Relaxed surfaces of CsSrNa2Pd6B2 (P6/mmm)

Miller indices refer to the conventional cell with roughly a = 5.7 Å, c = 8.1 Å. A slab's termination, or an adsorbate's site, needn't be the most stable one. Unless it was free, the lattice is the bulk crystal's, which may come from another functional.

A (0001) slab (8 B, 4 Cs, 8 Na, 24 Pd and 4 Sr atoms), relaxed in r2SCAN:
48
Lattice="5.7415 0 0 0 9.9446 0 0 0 32.4155" pbc="T T F"
Cs 2.871 4.972 8.394
Na 0 1.652 8.569
Na 0 8.292 8.569
Pd 2.871 0 10.732
Pd 1.447 2.526 10.823
Pd 4.294 2.526 10.823
Pd 0 4.972 10.805
Pd 1.447 7.418 10.823
Pd 4.294 7.418 10.823
Sr 0 0 12.095
B 2.871 1.637 12.177
B 0 3.326 12.207
B 0 6.618 12.207
B 2.871 8.308 12.177
Sr 2.871 4.972 12.351
Pd 2.871 0 13.561
Pd 1.434 2.472 13.607
Pd 4.307 2.472 13.607
Pd 0 4.972 13.624
Pd 1.434 7.473 13.607
Pd 4.307 7.473 13.607
Cs 0 0 16.048
Na 2.871 1.655 16.21
Na 0 3.317 16.206
Na 0 6.627 16.206
Na 2.871 8.29 16.21
Cs 2.871 4.972 16.368
Pd 2.871 0 18.792
Pd 1.437 2.5 18.809
Pd 4.305 2.5 18.809
Pd 1.437 7.444 18.809
Pd 4.305 7.444 18.809
Pd 0 4.972 18.854
Sr 0 0 20.064
B 2.871 1.646 20.208
B 0 3.335 20.238
B 0 6.609 20.238
B 2.871 8.299 20.208
Sr 2.871 4.972 20.32
Pd 2.871 0 21.61
Pd 1.423 2.446 21.592
Pd 4.318 2.446 21.592
Pd 1.423 7.498 21.592
Pd 4.318 7.498 21.592
Pd 0 4.972 21.683
Na 2.871 3.32 23.847
Na 2.871 6.625 23.847
Cs 0 0 24.021

A (10-10) slab (6 B, 3 Cs, 6 Na, 18 Pd and 3 Sr atoms), relaxed in r2SCAN with the first 12 atoms held:
36
Lattice="5.7415 0 0 0 8.0177 0 0 0 29.6395" pbc="T T F"
Cs 2.871 0 13.162
Pd 0 2.607 13.162
Sr 2.871 4.009 13.162
Pd 0 5.411 13.162
Na 0 0 14.82
B 0 4.009 14.82
Pd 1.435 2.607 15.648
Pd 4.306 2.607 15.648
Pd 1.435 5.411 15.648
Pd 4.306 5.411 15.648
Na 2.871 0 16.477
B 2.871 4.009 16.477
Cs 0 0 6.992
Pd 2.871 2.634 8.294
Sr 0 4.009 8.311
Pd 2.871 5.384 8.294
Na 2.871 0 9.568
B 2.871 4.009 9.856
Pd 1.417 2.6 10.679
Pd 4.324 2.6 10.679
Pd 1.417 5.418 10.679
Pd 4.324 5.418 10.679
Na 0 0 11.142
B 0 4.009 11.521
Pd 2.871 2.599 18.111
Sr 0 4.009 18.088
Pd 2.871 5.419 18.111
Cs 0 0 18.33
B 2.871 4.009 19.781
Na 2.871 0 20.389
Pd 1.431 2.62 20.559
Pd 4.311 2.62 20.559
Pd 1.431 5.398 20.559
Pd 4.311 5.398 20.559
B 0 4.009 21.079
Na 0 0 22.128

A (10-11) slab (6 B, 3 Cs, 6 Na, 18 Pd and 3 Sr atoms), relaxed in r2SCAN with the first 12 atoms held:
36
Lattice="5.7415 0 0 2.8708 9.4344 0 0 0 28.4219" pbc="T T F"
Pd 2.871 9.029 12.416
Na 2.871 5.94 12.45
Sr 2.871 0.786 13.155
Pd 5.742 1.978 13.893
Na 5.742 5.067 13.859
Pd 4.306 7.719 14.528
Pd 7.177 7.719 14.528
B 2.871 9.347 14.563
Cs 2.871 4.193 15.267
Pd 1.435 0.667 16.006
Pd 4.306 0.667 16.006
B 5.742 8.474 15.972
Na 5.742 9.254 7.608
Pd 2.871 2.458 8.356
Sr 5.742 3.412 8.958
Na 2.871 7.861 9.112
Pd 2.871 4.686 9.872
Pd 1.42 0.922 10.239
Pd 4.322 0.922 10.239
B 2.871 2.59 10.392
Cs 5.742 7.02 10.971
B 5.742 1.632 11.731
Pd 1.403 3.272 11.793
Pd 4.339 3.272 11.793
Pd 5.741 6.406 16.592
Na 5.741 3.085 16.963
Sr 2.871 7.683 17.358
Pd 5.742 8.816 18.087
Na 2.871 2.341 18.394
Pd 4.297 5.076 18.652
Pd 7.186 5.076 18.652
B 5.742 6.694 18.724
B 2.871 5.991 19.81
Pd 4.319 7.443 20.098
Pd 7.164 7.442 20.098
Cs 5.742 1.267 20.752

A (10-12) slab (8 B, 4 Cs, 8 Na, 24 Pd and 4 Sr atoms), relaxed in r2SCAN:
48
Lattice="5.7415 0 0 0 12.7742 0 0 0 27.9255" pbc="T T F"
Na 0 0.008 7.171
Pd 2.871 1.722 8.349
Cs 2.871 9.473 8.259
B 2.871 3.776 8.584
Pd 1.443 5.178 8.93
Pd 4.299 5.178 8.93
Sr 0 2.601 9.466
Pd 1.423 12.475 9.728
Pd 4.319 12.475 9.728
Na 0 7.79 10.095
B 2.871 1.17 10.388
Pd 2.871 3.369 10.625
Na 2.871 6.557 11.119
Pd 0 10.508 11.279
B 0 12.66 11.352
Pd 1.434 1.385 11.989
Pd 4.307 1.385 11.989
Sr 2.871 11.304 12.317
Cs 0 5.226 12.473
Pd 1.435 8.608 12.856
Pd 4.306 8.608 12.856
B 0 10.109 13.435
Na 2.871 3.763 13.501
Pd 0 12.241 13.493
Na 0 2.431 14.424
Pd 2.871 6.727 14.433
B 2.871 8.858 14.491
Pd 1.435 10.36 15.07
Pd 4.306 10.36 15.07
Cs 2.871 0.968 15.453
Sr 0 7.664 15.609
Pd 1.436 4.809 15.936
Pd 4.305 4.809 15.936
B 2.871 6.308 16.574
Pd 2.871 8.46 16.647
Na 0 12.411 16.806
Pd 0 2.825 17.301
B 0 5.024 17.538
Na 2.871 11.178 17.831
Pd 1.448 6.493 18.197
Pd 4.293 6.493 18.197
Sr 2.871 3.593 18.459
Pd 1.428 1.016 18.996
Pd 4.314 1.016 18.996
B 0 2.418 19.342
Pd 0 4.471 19.576
Cs 0 9.494 19.666
Na 2.871 6.186 20.754

A (21-30) slab (12 B, 6 Cs, 12 Na, 36 Pd and 6 Sr atoms), relaxed in r2SCAN with the first 30 atoms held:
72
Lattice="8.0177 0 0 0 15.1906 0 0 0 27.0297" pbc="T T F"
Na 0 14.106 11.322
B 4.009 14.106 11.322
Pd 2.607 3.255 11.949
Pd 5.411 3.255 11.949
Cs 0 10.85 11.949
Sr 4.009 10.85 11.949
Na 0 7.595 12.575
B 4.009 7.595 12.575
Pd 2.607 5.968 12.888
Pd 5.411 5.968 12.888
Pd 2.607 13.563 12.888
Pd 5.411 13.563 12.888
Na 0 4.34 13.202
B 4.009 4.34 13.202
Cs 0 1.085 13.828
Sr 4.009 1.085 13.828
Pd 2.607 8.68 13.828
Pd 5.411 8.68 13.828
Na 0 13.021 14.455
B 4.009 13.021 14.455
Pd 2.607 3.798 14.768
Pd 5.411 3.798 14.768
Pd 2.607 11.393 14.768
Pd 5.411 11.393 14.768
Na 0 9.765 15.081
B 4.009 9.765 15.081
Cs 0 6.51 15.707
Sr 4.009 6.51 15.707
Pd 2.607 14.106 15.707
Pd 5.411 14.106 15.707
Cs 0 0.839 7.344
Pd 2.63 7.756 8.347
Pd 5.388 7.756 8.347
Sr 4.009 15.101 8.415
Na 0 12.057 8.471
Cs 0 5.305 8.792
Na 0 8.819 9.018
B 4.009 11.876 9.139
Pd 2.63 2.608 9.22
Pd 5.388 2.608 9.22
Pd 2.615 10.375 9.206
Pd 5.403 10.375 9.206
B 4.009 8.719 9.535
Sr 4.009 5.432 10.059
Pd 2.577 13.04 10.084
Pd 5.441 13.04 10.084
Na 0 2.236 10.636
B 4.009 2.145 10.728
Pd 2.585 0.51 11.021
Pd 5.433 0.51 11.021
Pd 2.584 8.108 11.05
Pd 5.433 8.108 11.05
B 4.009 3.232 16.326
Pd 2.613 1.665 16.632
Pd 5.405 1.665 16.632
Na 0 3.291 16.625
Pd 2.596 9.263 16.65
Pd 5.422 9.263 16.65
B 4.009 0.034 16.914
Sr 4.009 11.939 17.509
Na 0 0.424 17.586
Pd 2.62 4.322 17.573
Pd 5.398 4.322 17.573
B 4.009 8.534 17.969
Cs 0 12.129 18.313
Pd 2.622 7.036 18.387
Pd 5.395 7.036 18.387
Pd 2.639 14.667 18.361
Pd 5.379 14.667 18.361
B 4.009 5.495 18.519
Na 0 8.511 18.595
Na 0 5.125 19.38

A (11-20) slab (8 B, 4 Cs, 8 Na, 24 Pd and 4 Sr atoms), relaxed in r2SCAN with the first 20 atoms held:
48
Lattice="8.0177 0 0 0 9.9446 0 0 0 27.863" pbc="T T F"
Pd 2.607 0 12.496
Pd 5.411 0 12.496
Na 0 1.657 12.496
B 4.009 1.657 12.496
Cs 0 4.972 12.496
Sr 4.009 4.972 12.496
Na 0 8.287 12.496
B 4.009 8.287 12.496
Pd 2.607 2.486 13.932
Pd 5.411 2.486 13.932
Pd 2.607 7.458 13.932
Pd 5.411 7.458 13.932
Cs 0 0 15.367
Sr 4.009 0 15.367
Na 0 3.315 15.367
B 4.009 3.315 15.367
Pd 2.607 4.972 15.367
Pd 5.411 4.972 15.367
Na 0 6.63 15.367
B 4.009 6.63 15.367
Pd 2.635 7.398 8.382
Pd 5.383 7.398 8.382
Cs 0 9.87 8.704
Na 0 6.441 9.166
Na 0 3.346 9.362
Pd 2.621 4.944 9.715
Pd 5.397 4.944 9.715
B 4.009 6.634 9.712
Sr 4.009 9.937 9.71
B 4.009 3.44 9.922
Pd 2.592 2.46 11.069
Pd 5.426 2.46 11.069
Pd 2.578 7.509 11.094
Pd 5.44 7.509 11.094
Pd 2.578 2.536 16.769
Pd 5.44 2.536 16.769
Pd 2.592 7.432 16.794
Pd 5.426 7.432 16.794
B 4.009 8.412 17.941
Pd 2.621 9.916 18.148
Pd 5.397 9.916 18.148
B 4.009 1.662 18.151
Sr 4.009 4.965 18.153
Na 0 8.318 18.501
Na 0 1.468 18.697
Cs 0 4.898 19.159
Pd 2.635 2.426 19.481
Pd 5.383 2.426 19.481
